Relaxed structures: amorphous SiO2/HfO2 with an oxide layer of 75% Cs and 25% P

Each slab has the added oxide between SiO2 below and HfO2 above. Learned potentials melted, quenched and relaxed it. DFT then relaxed only its middle, for up to 12 steps.

A slab (Cs6Hf24O104P2Si24), relaxed in r2SCAN:
160
Lattice="10.5 0 0 0 10.5 0 0 0 31" pbc="T T F"
O 4.485 0.013 5.03
O 4.401 7.62 5.092
O 4.502 2.638 5.576
Si 3.951 9.093 5.628
O 2.312 8.982 5.67
O 3.802 5.15 5.772
Si 5.057 1.201 6.027
O 6.688 1.162 6.192
O 2.048 3.235 6.404
Si 3.596 3.694 6.42
Si 4.222 6.594 6.373
O 0.42 6.954 6.807
Si 1.615 8.083 6.879
O 10.227 4.294 7.029
O 8.996 0.065 7.079
O 5.656 6.439 7.115
O 4.698 9.013 7.092
O 8.428 6.353 7.305
O 2.917 7.122 7.288
Si 7.608 0.792 7.508
O 4.47 0.941 7.544
Si 0.862 3.185 7.504
Si 9.959 5.845 7.546
O 0.477 1.61 7.687
O 0.916 9.347 7.68
Si 10.395 0.1 7.941
O 4.059 3.789 7.968
Si 6.963 6.134 8.008
Si 5.059 10.08 8.24
O 6.933 4.547 8.298
O 8.03 2.126 8.379
O 6.671 10.283 8.407
O 1.39 3.783 8.931
O 6.883 7.288 9.143
Si 7.242 3.265 9.208
O 10.195 5.756 9.159
O 5.843 2.53 9.549
Si 4.349 3.196 9.46
O 4.272 9.594 9.533
O 9.946 10.433 9.5
Si 0.918 4.966 9.929
O 3.396 2.037 10.111
O 2.051 6.107 10.178
O 8.003 3.814 10.539
O 0.727 8.367 10.479
O 4.461 4.405 10.557
Si 7.154 7.763 10.654
Si 9.997 9.372 10.723
O 8.519 8.649 10.854
Si 4.363 9.155 11.095
Si 1.74 7.32 11.217
O 5.897 8.602 11.27
O 0.53 4.337 11.353
O 7.253 6.361 11.428
O 3.166 8.113 11.444
Si 3.428 1.509 11.665
Si 7.699 4.855 11.784
O 4.253 0.1 11.861
O 10.291 10.19 12.094
O 1.919 1.288 12.182
Si 4.759 4.175 12.154
O 0.83 6.679 12.434
O 4.244 2.653 12.511
O 6.375 4.187 12.492
O 8.993 5.057 12.7
Cs 7.439 1.123 12.804
Si 0.191 5.115 12.784
O 3.971 5.343 12.913
Si 1.032 0.23 13.048
O 2.008 9.591 13.627
O 5.022 7.377 14.021
O 0.596 4.567 14.166
O 0.269 1 14.272
P 4.168 6.183 14.299
Cs 7.87 7.715 14.286
O 2.68 6.645 14.562
O 10.305 9.152 14.988
Hf 1.754 8.291 15.137
O 4.621 5.211 15.342
P 10.046 0.12 15.439
O 8.595 0.475 15.413
O 3.117 8.703 16.517
Cs 8.885 3.735 16.608
O 0.358 0.408 16.694
Cs 2.127 4.261 16.668
O 8.442 6.753 16.797
O 0.873 7.853 17.01
Cs 4.554 0.846 17.375
Cs 5.659 7.173 17.461
Si 2.255 8.22 17.866
Hf 9.57 7.361 18.144
O 2.703 6.911 18.667
O 9.258 1.679 18.794
O 0.106 5.782 18.775
O 9.495 9.344 18.816
O 2.085 9.543 18.773
Hf 0.329 0.466 18.876
O 1.505 2.081 18.852
O 3.872 3.751 19.176
O 7.333 3.984 19.418
O 6.99 0.189 19.738
O 8.324 7.299 19.81
O 3.79 0.922 20.026
O 6.065 6.274 20.141
Hf 1.449 6.094 20.233
Hf 8.081 2.076 20.279
Hf 2.673 2.556 20.334
O 4.582 9.004 20.276
Hf 5.285 4.408 20.388
Hf 8.315 9.295 20.514
Hf 8.138 5.343 20.691
O 0.773 10.352 20.842
Hf 2.633 9.545 20.909
O 1.486 7.854 21.006
O 6.1 2.318 21.061
Hf 5.479 0.336 21.178
O 9.193 3.445 21.293
O 1.607 4.344 21.321
O 3.783 5.892 21.257
O 10.035 6.022 21.351
O 8.894 0.557 21.487
Hf 5.099 7.475 21.503
O 4.068 3.411 21.905
O 6.708 4.685 21.947
O 6.644 9.135 21.891
O 1.57 1.882 21.983
O 9.201 8.524 22.307
O 3.826 0.366 22.364
O 3.531 8.395 22.569
Hf 0.193 3.262 22.681
Hf 2.965 4.925 23.003
Hf 10.213 10.285 23.086
Hf 5.716 3.131 23.163
Hf 10.381 6.808 23.185
O 6.161 7.072 23.209
O 6.429 1.166 23.329
O 1.885 6.537 23.474
Hf 2.788 1.446 23.709
O 9.978 4.87 23.756
Hf 7.651 8.489 23.791
O 9.937 1.702 23.852
O 2.036 3.374 23.882
O 1.503 0.001 24.013
O 7.458 3.577 24.047
O 4.67 4.998 23.983
O 0.416 8.412 24.261
Hf 2.508 8.57 24.265
O 8.593 10.168 24.408
O 4.505 2.188 24.533
O 8.714 6.911 24.497
Hf 5.544 0.253 24.946
Hf 8.226 1.827 24.967
Hf 5.312 6.711 25.006
O 3.624 10.302 24.965
O 6.11 8.781 25.117
Hf 8.35 4.953 25.182
O 3.558 7.442 25.509
O 6.696 5.712 25.981
O 6.784 1.134 26.137
O 8.949 3.298 26.086

A slab (Cs6Hf24O104P2Si24), relaxed in r2SCAN:
160
Lattice="10.5 0 0 0 10.5 0 0 0 31" pbc="T T F"
O 0.985 2.749 5.487
O 1.237 5.369 5.613
O 4.037 5.784 5.684
O 2.299 7.861 5.838
O 2.121 0.061 5.861
O 10.129 0.573 5.861
O 9.185 4.072 6.069
Si 1.067 1.28 6.196
O 7.373 2.01 6.248
Si 0.334 4.105 6.184
O 6.572 4.59 6.172
Si 2.515 6.272 6.161
O 6.233 7.219 6.232
O 8.583 8.67 6.166
Si 5.492 5.781 6.498
Si 7.741 3.559 6.7
Si 1.964 9.177 6.736
O 6.373 9.893 6.705
Si 9.562 9.841 6.774
Si 7.108 8.425 6.865
Si 7.122 0.737 7.264
O 0.416 9.106 7.286
O 8.574 0.166 7.791
O 1.441 1.63 7.765
O 0.587 4.054 7.784
O 2.531 6.176 7.779
O 5.068 5.57 8.059
O 2.905 9.26 8.062
O 3.155 3.699 8.329
O 7.752 3.458 8.356
O 7.347 8.009 8.424
O 6.284 1.317 8.52
Si 1.657 3.068 8.501
Si 3.575 5.255 8.613
Si 6.933 2.541 9.429
Si 2.708 9.454 9.66
O 9.489 8.084 9.767
Si 7.94 7.655 9.857
O 1.413 2.885 10.066
O 3.434 5.595 10.149
O 1.154 9.465 10.124
O 5.813 3.433 10.215
O 3.34 0.341 10.251
O 3.431 8.219 10.43
O 7.788 6.139 10.495
O 7.869 1.902 10.582
O 1.191 6.889 10.633
Si 0.275 8.221 10.694
Si 2.764 6.818 10.928
O 7.113 8.308 11.113
Si 1.055 3.115 11.637
Si 3.432 0.963 11.726
Si 5.385 3.3 11.778
Si 8.779 1.569 11.882
O 4.781 1.796 11.89
O 10.095 2.468 11.852
O 5.517 6.352 11.932
Si 7.117 6.79 11.886
O 9.155 10.489 11.862
O 2.12 1.862 12.317
O 4.189 4.31 12.269
O 1.318 4.458 12.327
O 10.447 8.366 12.273
O 3.163 6.592 12.501
O 6.552 3.606 12.806
P 4.433 5.743 12.866
O 3.263 10.435 12.981
Si 9.908 9.683 13.057
O 8.056 1.692 13.316
O 7.771 6.761 13.28
Cs 6.156 9.665 13.535
O 0.678 0.038 13.56
Si 2.062 0.776 13.788
Si 7.234 2.874 14.138
Cs 10.365 5.957 14.158
O 4.689 5.775 14.31
O 9.086 9.333 14.376
O 6.089 2.036 14.963
O 8.111 3.864 14.965
O 2.353 1.4 15.178
Cs 7.031 6.439 16.017
O 2.708 9.215 16.175
O 5.174 9.614 16.335
Hf 9.326 9.809 16.328
O 0.181 0.671 16.561
Cs 3.517 4.553 16.636
Hf 5.918 1.143 16.731
O 7.611 0.07 16.762
P 3.988 8.91 17.002
O 9.873 8.114 17.074
Hf 2.017 0.397 17.245
Cs 9.629 3.361 17.17
O 3.926 1.586 17.314
O 4.259 7.438 17.3
O 6.734 2.575 17.811
O 3.667 9.56 18.377
O 1.067 9.646 18.656
Hf 0.128 7.771 18.963
O 2.029 1.368 19.118
O 5.809 5.907 19.065
O 9.269 6.215 19.097
O 1.961 6.909 19.059
O 5.619 0.713 19.26
Hf 3.917 1.883 19.339
O 9.085 1.206 19.441
Hf 7.282 1.887 19.616
Hf 7.489 7.01 19.622
Hf 3.886 7.321 19.554
O 8.603 8.733 19.582
O 4.14 3.713 19.795
O 5.857 8.357 19.831
Cs 0.509 3.765 20.614
Hf 1.848 10.112 20.578
O 6.985 3.407 20.727
Hf 5.556 4.817 20.77
O 0.343 8.73 20.849
O 3.501 8.842 20.84
Hf 9.231 10.195 20.786
Hf 5.322 9.916 20.853
O 3.756 0.858 21.149
O 7.252 0.426 21.224
O 4.019 6.163 21.175
O 0.387 0.815 21.32
O 7.181 6.198 21.315
O 2.029 4.86 22.923
O 5.538 4.865 22.919
O 9.036 4.864 22.926
O 2.031 10.108 22.922
O 5.54 10.112 22.919
O 9.041 10.111 22.915
O 2.034 2.132 23.121
O 5.536 2.136 23.112
O 9.035 2.139 23.113
O 2.044 7.385 23.118
O 5.543 7.388 23.11
O 9.046 7.386 23.118
Hf 0.283 1.018 23.405
Hf 3.786 1.021 23.407
Hf 7.288 1.02 23.401
Hf 0.293 6.269 23.412
Hf 3.793 6.271 23.405
Hf 7.293 6.271 23.406
Hf 2.035 3.603 24.507
Hf 5.538 3.605 24.501
Hf 9.035 3.604 24.507
Hf 2.044 8.854 24.507
Hf 5.545 8.854 24.502
Hf 9.046 8.857 24.503
O 0.281 2.452 24.933
O 3.789 2.456 24.932
O 7.285 2.454 24.929
O 0.287 4.893 24.884
O 3.785 4.895 24.873
O 7.284 4.897 24.879
O 0.297 7.701 24.939
O 3.799 7.704 24.933
O 7.292 7.704 24.931
O 0.287 10.143 24.876
O 3.789 10.145 24.875
O 7.297 10.145 24.87

A slab (Cs6Hf24O104P2Si24), relaxed in r2SCAN:
160
Lattice="10.5 0 0 0 10.5 0 0 0 31" pbc="T T F"
O 5.09 1.649 5.501
O 2.459 2.173 5.517
O 3.092 10.142 5.484
O 7.808 2.2 5.766
O 2.63 7.328 5.791
Si 3.602 1.123 5.987
O 6.095 4.151 6.028
O 10.441 2.784 6.081
O 9.418 0.23 6.245
Si 6.279 2.517 6.218
O 2.141 4.635 6.175
O 0.182 6.115 6.237
Si 3.26 8.761 6.334
Si 1.507 3.139 6.413
Si 9.194 1.832 6.543
Si 1.749 6.162 6.567
O 4.846 8.746 6.558
O 8.343 5.433 6.674
O 9.32 8.074 6.801
Si 6.777 5.261 7.018
O 6.265 6.781 6.973
O 7.219 9.412 7.096
Si 9.443 6.507 7.173
Si 8.832 9.543 7.197
Si 6.088 8.315 7.464
O 3.617 1.126 7.617
O 6.202 2.205 7.817
O 2.619 8.9 7.812
O 1.699 2.822 8.008
O 8.988 1.961 8.168
O 1.749 6.509 8.174
O 6.53 4.688 8.518
Si 3.077 2.262 8.645
O 4.138 3.494 8.745
O 9.324 9.931 8.696
O 9.465 6.393 8.804
Si 5.746 3.326 8.895
Si 2.61 7.685 8.886
O 5.972 8.357 9.096
O 3.969 6.852 9.2
Si 9.288 0.911 9.383
O 3.056 1.645 10.116
Si 8.28 6.406 10.053
Si 5.318 7.312 10.101
O 0.112 1.486 10.174
O 1.773 7.982 10.24
O 6.606 6.332 10.264
O 6.201 2.857 10.363
O 8.18 0.71 10.535
O 8.602 7.855 10.686
O 8.705 5.126 10.937
Cs 1.106 4.718 11.172
O 4.823 7.97 11.464
O 0.896 10.003 11.543
Si 0.532 1.039 11.702
Si 3.402 1.43 11.696
Si 1.291 8.475 11.722
O 3.846 10.41 11.902
Si 6.162 2.772 11.991
Si 8.254 0.552 12.155
O 1.878 1.774 12.302
O 4.54 2.472 12.265
Si 8.841 7.973 12.295
O 10.486 7.754 12.377
O 9.705 1.191 12.624
O 6.998 1.49 12.608
O 6.788 4.165 12.582
Si 8.27 5.006 12.559
Si 4.087 8.919 12.61
O 8.283 9.485 12.646
O 2.543 8.27 12.705
O 8.084 6.664 12.944
O 9.436 4.311 13.306
O 4.755 8.947 14.001
Cs 6.27 7.06 15.499
O 9.452 8.531 15.563
Cs 0.14 3.988 15.83
Cs 2.444 8.61 15.914
O 9.087 6.156 16.45
P 9.351 7.609 16.756
O 3.985 5.586 16.939
Cs 9.721 0.37 17.587
O 0.144 7.828 17.635
O 8.159 8.126 17.696
Cs 6.41 3.78 17.9
O 1.904 4.67 18.124
P 3.126 5.66 18.161
O 2.609 7.099 18.409
O 3.837 5.187 19.482
O 0.697 2.179 19.622
O 6.946 5.979 19.569
Hf 0.903 7.564 19.55
O 8.462 1.845 19.708
Hf 7.763 7.783 19.657
O 9.628 6.591 19.796
O 0.816 9.52 19.921
O 3.479 9.763 19.882
O 3.221 2.317 19.98
O 6.217 9.148 20.012
O 5.899 2.106 20.075
Hf 1.816 3.828 20.063
O 8.735 9.518 20.174
Hf 2.043 0.624 20.364
Hf 7.033 0.508 20.5
O 1.611 5.933 20.612
Hf 9.601 2.322 21.19
O 0.143 4.051 21.232
O 5.264 7.096 21.4
Hf 4.54 9.151 21.386
Hf 4.578 2.32 21.522
Hf 6.692 5.58 21.476
Hf 3.59 5.918 21.471
O 0.398 0.819 21.701
O 5.196 4.33 21.691
Hf 9.999 5.922 21.717
O 0.249 7.772 21.745
Hf 9.973 9.586 21.72
O 8.112 7.207 21.849
O 5.516 0.428 21.852
O 2.797 4.024 21.93
O 8.27 4.314 21.943
O 3.063 0.704 22.029
O 8.351 0.694 22.044
O 2.99 7.782 21.995
O 1.339 2.387 23.603
O 6.588 2.382 23.615
O 1.334 5.883 23.604
O 6.584 5.877 23.617
O 1.336 9.385 23.605
O 6.585 9.373 23.617
O 3.868 2.382 23.799
O 9.117 2.38 23.809
O 3.864 5.886 23.801
O 9.111 5.877 23.817
O 3.866 9.384 23.801
O 9.114 9.379 23.812
Hf 2.751 0.634 24.085
Hf 8.003 0.629 24.099
Hf 2.751 4.133 24.083
Hf 8 4.127 24.104
Hf 2.75 7.634 24.085
Hf 8 7.628 24.103
Hf 0.092 2.381 25.194
Hf 5.334 2.38 25.196
Hf 0.091 5.878 25.196
Hf 5.333 5.881 25.198
Hf 0.09 9.38 25.195
Hf 5.333 9.38 25.198
O 1.385 0.636 25.56
O 4.186 0.632 25.62
O 6.629 0.63 25.566
O 9.444 0.632 25.625
O 1.387 4.133 25.561
O 4.187 4.133 25.612
O 6.63 4.128 25.576
O 9.444 4.127 25.629
O 1.386 7.631 25.562
O 4.187 7.635 25.617
O 6.63 7.626 25.576
O 9.445 7.631 25.625

A slab (Cs6Hf24O104P2Si24), relaxed in r2SCAN:
160
Lattice="10.5 0 0 0 10.5 0 0 0 30" pbc="T T F"
O 4.387 8.602 5.013
O 2.157 7.042 5.153
O 7.006 9.18 5.178
O 1.742 9.541 5.231
O 4.971 0.527 5.423
O 9.665 8.575 5.44
Si 2.89 8.423 5.588
Si 5.517 9.542 5.73
O 10.315 5.756 5.833
O 5.868 2.868 5.867
O 2.182 4.626 5.893
O 7.888 6.806 5.937
O 10.125 0.453 5.961
O 8.047 4.34 6.037
Si 8.16 8.385 6.012
Si 1.388 6 6.13
Si 0.329 9.527 6.051
O 3.144 2.26 6.176
Si 4.702 1.822 6.334
O 0.4 2.81 6.351
Si 8.85 5.644 6.501
Si 1.938 3.24 6.655
Si 7.188 3.207 6.759
Si 9.874 1.693 6.932
O 8.286 2.009 6.915
O 3.113 8.473 7.205
O 5.635 9.435 7.343
O 8.072 8.752 7.606
O 0.643 9.047 7.588
O 1.496 6.551 7.662
O 4.987 1.571 7.927
O 8.966 5.626 8.125
Si 1.843 8.073 8.13
O 1.97 3.516 8.24
O 6.578 3.609 8.229
Cs 4.812 6.111 8.258
O 10.328 1.296 8.417
Si 6.776 9.222 8.47
Si 5.472 2.661 9.021
O 7.256 0.075 9.226
O 4.164 3.49 9.453
Si 2.604 3.02 9.641
O 2.373 8.233 9.597
O 6.153 8.273 9.626
O 2.194 1.447 9.718
Si 9.156 5.23 9.695
Si 0.584 1.049 9.859
O 8.753 3.685 10.005
O 0.194 5.502 10.145
O 5.936 1.993 10.369
O 0.338 10.067 10.367
O 8.121 6.161 10.495
Si 6.91 0.745 10.681
O 0.059 2.127 10.935
O 2.081 3.821 10.905
O 2.56 6.267 11.204
Si 2.677 7.877 11.166
Si 5.805 8.572 11.241
Si 9.114 2.726 11.301
Si 1.341 5.206 11.278
O 8.145 1.436 11.404
O 4.241 8.236 11.448
O 9.461 8.158 11.422
O 6.115 10.132 11.52
Si 8.332 7.093 11.828
Si 0.075 9.321 11.854
O 6.827 7.681 12.099
O 1.56 8.551 12.065
O 9.106 3.6 12.641
O 0.68 5.178 12.725
O 8.757 6.176 13.073
O 10.161 10.176 13.055
Si 9.725 4.909 13.455
Cs 1.133 1.69 14.418
O 9.881 4.721 14.985
O 3.852 2.206 15.376
O 5.574 0.293 15.473
O 3.084 10.254 15.634
Cs 0.867 8.185 15.728
Cs 6.855 2.945 15.841
P 4.201 0.731 15.931
Cs 6.421 8.002 16.645
O 0.209 0.208 16.71
O 9.482 2.396 16.794
O 1.556 3.499 16.876
Hf 10.172 4.371 17.04
Hf 3.392 3.08 17.272
P 9.676 1.008 17.437
O 8.301 0.279 17.528
O 4.181 1.142 17.487
O 4.573 4.596 17.5
O 8.392 5.065 17.557
O 0.671 5.867 17.864
Cs 2.279 9.867 18.778
O 10.042 1.201 18.949
O 6.417 6.23 19.25
O 3.021 3.449 19.334
O 10.095 3.899 19.265
O 9.885 8.873 19.324
O 6.713 8.992 19.29
O 6.485 3.586 19.434
O 3.155 6.241 19.417
Hf 4.835 5.002 19.545
Hf 8.063 4.976 19.515
Hf 1.467 5.063 19.51
Hf 8.334 10.087 19.53
O 8.139 1.319 20.634
O 8.497 6.605 20.616
O 4.763 1.393 20.7
Hf 10.095 2.439 20.732
O 1.327 1.42 20.827
O 1.083 6.498 20.768
Hf 6.469 7.73 20.795
Hf 6.434 2.385 21.048
Hf 10.106 7.872 20.988
Hf 3.047 2.333 21.102
O 4.885 6.417 21.141
Hf 3.12 7.363 21.23
O 8.329 3.794 21.295
O 1.299 3.882 21.305
O 4.647 8.827 21.292
O 4.729 3.852 21.352
O 1.41 8.866 21.4
O 8.271 9.077 21.372
O 3.039 0.412 22.928
O 6.534 0.415 22.931
O 10.04 0.417 22.928
O 3.032 5.666 22.933
O 6.534 5.663 22.933
O 10.032 5.665 22.932
O 3.035 3.138 23.119
O 6.531 3.137 23.124
O 10.033 3.14 23.126
O 3.033 8.387 23.129
O 6.537 8.385 23.121
O 10.029 8.389 23.127
Hf 1.284 4.255 23.412
Hf 4.782 4.257 23.414
Hf 8.281 4.255 23.414
Hf 1.282 9.503 23.412
Hf 4.786 9.503 23.413
Hf 8.283 9.505 23.412
Hf 3.036 1.667 24.51
Hf 6.532 1.67 24.515
Hf 10.035 1.668 24.512
Hf 3.03 6.917 24.519
Hf 6.534 6.919 24.516
Hf 10.028 6.918 24.517
O 1.288 0.372 24.883
O 4.787 0.374 24.885
O 8.287 0.378 24.88
O 1.287 2.813 24.935
O 4.781 2.818 24.942
O 8.281 2.818 24.941
O 1.281 5.622 24.888
O 4.78 5.625 24.889
O 8.281 5.625 24.887
O 1.277 8.064 24.941
O 4.786 8.066 24.94
O 8.279 8.069 24.947

A slab (Cs6Hf24O104P2Si24), relaxed in r2SCAN:
160
Lattice="10.5 0 0 0 10.5 0 0 0 30" pbc="T T F"
O 1.002 2.716 5.038
O 2.104 0.169 5.101
O 2.278 7.878 5.06
O 9.487 4.816 5.156
O 1.642 5.239 5.167
O 3.65 2.209 5.303
O 10.461 9.365 5.363
Si 0.465 4.179 5.581
Si 1.547 9.244 5.642
Si 2.14 1.703 5.653
O 4.192 6.049 5.746
O 9.032 7.354 5.746
O 7.857 9.764 5.709
O 6.905 5.936 5.804
Si 2.596 6.413 5.765
O 5.622 3.816 5.902
Si 8.516 5.862 6.017
O 6.033 1.217 6.075
Si 9.152 8.893 6.175
Si 4.952 2.414 6.251
Si 5.515 5.344 6.418
Si 6.982 0.121 6.777
O 0.287 3.91 7.171
O 1.738 9.137 7.246
O 2.01 1.713 7.289
O 2.138 6.531 7.32
O 8.753 5.523 7.581
O 6.092 9.52 7.607
O 8.085 0.843 7.761
O 4.447 2.524 7.802
O 9.304 9.105 7.81
O 5.449 5.414 8.054
Si 2.284 7.912 8.142
O 3.814 0.083 8.169
Si 3.244 1.565 8.331
Si 9.769 4.477 8.271
O 3.886 8.082 8.391
Si 4.805 9.402 8.578
Si 9.006 10.396 8.774
O 9.154 3.252 9.118
O 0.109 5.393 9.321
O 1.496 7.787 9.509
O 10.337 0.229 9.617
Si 5.429 5.152 9.697
O 2.733 2.002 9.79
O 7.913 10.145 9.986
O 5.227 9.6 10.114
O 4.285 4.042 10.154
O 6.835 4.78 10.277
O 4.855 6.525 10.441
Cs 8.144 7.219 10.489
Si 9.253 2.944 10.707
Si 3.051 3.258 10.781
Si 0.462 5.141 10.866
O 1.807 4.279 11.024
O 7.91 2.111 11.141
Si 1.439 7.896 11.112
O 10.499 2.053 11.173
Si 0.214 0.34 11.341
Si 7.929 0.487 11.38
O 9.64 4.367 11.485
O 0.587 9.175 11.46
O 0.609 6.557 11.631
O 2.916 7.821 11.735
Si 5.252 9.724 11.707
Si 4.336 6.992 11.918
O 6.589 0.059 12.176
O 9.259 0.125 12.204
O 3.344 2.58 12.232
O 4.039 0.048 12.323
O 1.487 0.686 12.394
O 5.368 8.251 12.355
Si 2.95 1.111 12.916
Cs 6.129 3.735 12.898
O 4.282 5.912 13.052
Cs 0.618 3.26 14.006
O 3.039 1.221 14.495
O 8.275 3.563 15.013
Cs 5.718 10.416 15.121
Cs 3.474 5.992 15.65
P 8.217 2.905 16.331
Cs 1.633 10.139 16.421
O 6.864 2.194 16.649
O 9.475 2.046 16.67
O 4.408 8.575 16.881
O 1.332 3.903 17.326
O 8.254 3.872 17.614
O 4.67 4.255 18.1
Hf 10.258 3.171 18.272
P 4.773 8.254 18.29
Hf 2.92 3.186 18.411
Hf 6.265 3.157 18.408
O 1.345 1.784 18.646
O 4.55 1.802 18.604
O 4.753 6.741 18.567
O 6.174 8.77 18.749
O 3.785 8.901 19.294
O 2.664 4.905 19.468
O 6.724 4.851 19.621
O 9.979 4.888 19.627
O 0.899 8.671 19.608
O 9.699 1.888 19.816
O 6.709 1.868 19.889
Hf 4.611 5.491 20.16
O 2.912 2.646 20.383
Hf 4.591 1.568 20.623
O 8.224 7.352 20.628
Hf 1.25 1.558 20.691
Hf 6.6 8.686 20.733
O 8.214 9.964 20.712
Hf 8.256 5.221 20.756
Hf 1.281 5.281 20.825
Hf 2.485 8.707 20.787
Hf 9.798 8.667 20.767
O 2.874 0.214 20.945
O 2.95 6.73 21.003
Hf 8.219 1.593 21.084
O 5.076 3.53 21.246
O 5.583 6.966 21.265
O 5.54 10.337 21.344
O 0.693 3.435 21.399
O 0.194 6.908 21.4
O 0.2 10.404 21.417
O 8.378 3.479 21.581
O 6.883 1.679 22.941
O 6.886 5.186 22.943
O 6.885 8.678 22.948
O 1.636 1.683 22.953
O 1.639 5.181 22.959
O 1.636 8.676 22.953
O 4.356 1.672 23.141
O 9.612 1.682 23.142
O 4.362 5.175 23.15
O 9.613 5.178 23.147
O 4.36 8.672 23.147
O 9.611 8.68 23.141
Hf 0.23 3.43 23.441
Hf 5.473 3.424 23.425
Hf 0.231 6.929 23.438
Hf 5.479 6.925 23.435
Hf 0.228 10.429 23.432
Hf 5.474 10.424 23.43
Hf 2.892 1.671 24.538
Hf 8.139 1.679 24.526
Hf 2.895 5.172 24.543
Hf 8.14 5.178 24.53
Hf 2.892 8.671 24.538
Hf 8.143 8.679 24.529
O 1.6 3.423 24.916
O 6.848 3.431 24.892
O 1.6 6.931 24.915
O 6.85 6.93 24.909
O 1.6 10.428 24.904
O 6.848 10.435 24.899
O 4.044 3.418 24.96
O 9.288 3.427 24.962
O 4.044 6.92 24.965
O 9.289 6.931 24.956
O 4.043 10.421 24.963
O 9.289 10.429 24.955

A slab (Cs6Hf24O104P2Si24), relaxed in r2SCAN:
160
Lattice="10.5 0 0 0 10.5 0 0 0 31" pbc="T T F"
O 3.56 4.599 5.491
O 1.228 3.155 5.693
O 6.222 5.467 5.745
O 5.62 2.829 5.817
O 1.014 5.761 5.843
O 0.452 0.403 6.088
Si 5.069 4.354 6.137
Si 2.032 4.522 6.142
O 6.392 0.08 6.202
O 8.871 6.285 6.158
O 6.923 8.059 6.266
O 0.21 8.219 6.348
Si 7.275 6.494 6.5
Si 10.4 6.647 6.645
Si 0.953 1.858 6.654
Si 6.131 1.59 6.769
Si 10.399 9.663 7.021
Si 7.186 9.444 7.081
O 8.786 9.761 7.191
O 2.431 1.623 7.264
O 7.603 1.926 7.328
O 10.278 2.245 7.709
O 4.848 4.446 7.744
O 2.263 4.556 7.754
O 5.017 1.381 7.922
O 8.531 4.134 8.084
O 7.056 6.276 8.091
Si 8.781 2.547 8.216
O 0.083 6.417 8.255
Si 3.51 1.493 8.456
O 0.661 9.747 8.466
O 6.623 9.384 8.616
Si 3.548 4.322 8.713
Si 7.683 5.137 9.022
O 3.064 0.186 9.265
O 3.448 2.837 9.361
Si 1.792 9.737 9.612
O 8.624 2.099 9.758
Si 10.306 6.146 9.818
O 6.556 4.435 9.921
O 3.627 5.373 9.912
O 8.765 5.75 10.028
O 2.572 8.374 10.066
Si 6.55 9.353 10.256
O 0.675 4.929 10.462
O 5 9.187 10.694
O 10.498 7.451 10.769
O 7.346 8.052 10.798
O 7.077 0.295 10.896
O 1.007 10.285 10.909
Si 8.022 1.604 11.178
Si 3.691 8.472 11.284
Si 6.546 4.369 11.543
Si 3.758 5.396 11.527
O 7.144 2.861 11.87
O 3.859 6.97 11.872
O 4.988 4.434 12.005
Si 0.92 4.66 12.062
O 9.211 1.243 12.201
O 7.225 5.668 12.205
O 2.525 4.689 12.287
Si 7.253 7.36 12.332
Si 10.287 7.41 12.393
O 3.021 9.493 12.409
Si 1.43 9.94 12.432
O 0.361 3.251 12.546
O 0.312 5.939 12.883
O 8.789 7.595 12.91
O 0.632 8.65 13.02
O 6.158 8.044 13.182
O 1.153 0.79 13.259
Si 10.336 1.855 13.282
Cs 4.407 1.612 13.476
O 9.785 2.026 14.716
Cs 7.445 9.965 14.977
Cs 7.702 3.907 15.28
O 5.605 2.215 16.332
O 6.602 7.607 16.459
Cs 3.524 8.217 16.712
Cs 2.329 2.657 16.843
Cs 9.684 7.661 16.856
O 4.523 0.333 17.542
O 7.587 5.508 17.502
O 5.059 5.899 17.548
O 7.129 0.666 17.627
P 5.725 1.336 17.564
P 6.455 6.586 17.554
O 5.526 2.043 18.963
O 6.829 7.189 18.969
O 2.455 4.207 19.218
O 2.164 6.655 19.178
O 9.58 9.384 19.179
O 2.409 9.475 19.223
O 9.595 1.372 19.346
O 9.581 4.138 19.28
O 2.364 1.453 19.369
O 9.633 6.641 19.373
O 4.406 7.651 19.36
Hf 4.108 5.559 19.532
Hf 7.897 0.073 19.616
O 5.979 4.68 19.648
O 5.961 9.873 19.633
Hf 4.078 0.122 19.715
Hf 7.92 5.362 19.689
Hf 0.732 0.088 19.803
Hf 0.728 5.334 19.817
Hf 9.497 2.737 20.842
Hf 2.586 7.983 20.757
Hf 5.856 8.144 20.776
Hf 2.501 2.822 20.875
Hf 5.909 3.006 20.891
Hf 9.503 8.004 20.877
O 7.818 9.115 21.022
O 7.65 1.384 21.142
O 7.798 3.863 21.097
O 4.137 3.987 21.077
O 0.755 9.114 21.136
O 0.75 3.864 21.194
O 4.261 1.468 21.252
O 7.764 6.605 21.297
O 4.114 9.279 21.268
O 0.708 1.352 21.36
O 0.762 6.6 21.364
O 4.176 6.557 21.365
O 2.465 2.521 22.979
O 5.968 2.524 22.976
O 9.459 2.527 22.98
O 2.481 7.77 22.972
O 5.975 7.773 22.972
O 9.467 7.774 22.978
O 2.474 5.242 23.171
O 5.974 5.245 23.174
O 9.474 5.248 23.181
O 2.47 10.495 23.168
O 5.974 10.498 23.166
O 9.472 10.497 23.17
Hf 0.721 1.11 23.461
Hf 4.222 1.112 23.456
Hf 7.722 1.116 23.459
Hf 0.726 6.358 23.461
Hf 4.225 6.361 23.458
Hf 7.722 6.364 23.464
Hf 2.471 3.774 24.564
Hf 5.97 3.774 24.564
Hf 9.469 3.775 24.568
Hf 2.476 9.023 24.556
Hf 5.975 9.026 24.556
Hf 9.473 9.027 24.561
O 0.716 2.478 24.934
O 4.221 2.481 24.931
O 7.715 2.482 24.936
O 0.731 7.729 24.928
O 4.229 7.731 24.929
O 7.719 7.733 24.936
O 0.726 4.92 24.994
O 4.22 4.924 24.989
O 7.72 4.925 24.993
O 0.723 10.17 24.987
O 4.223 10.174 24.981
O 7.725 10.176 24.984
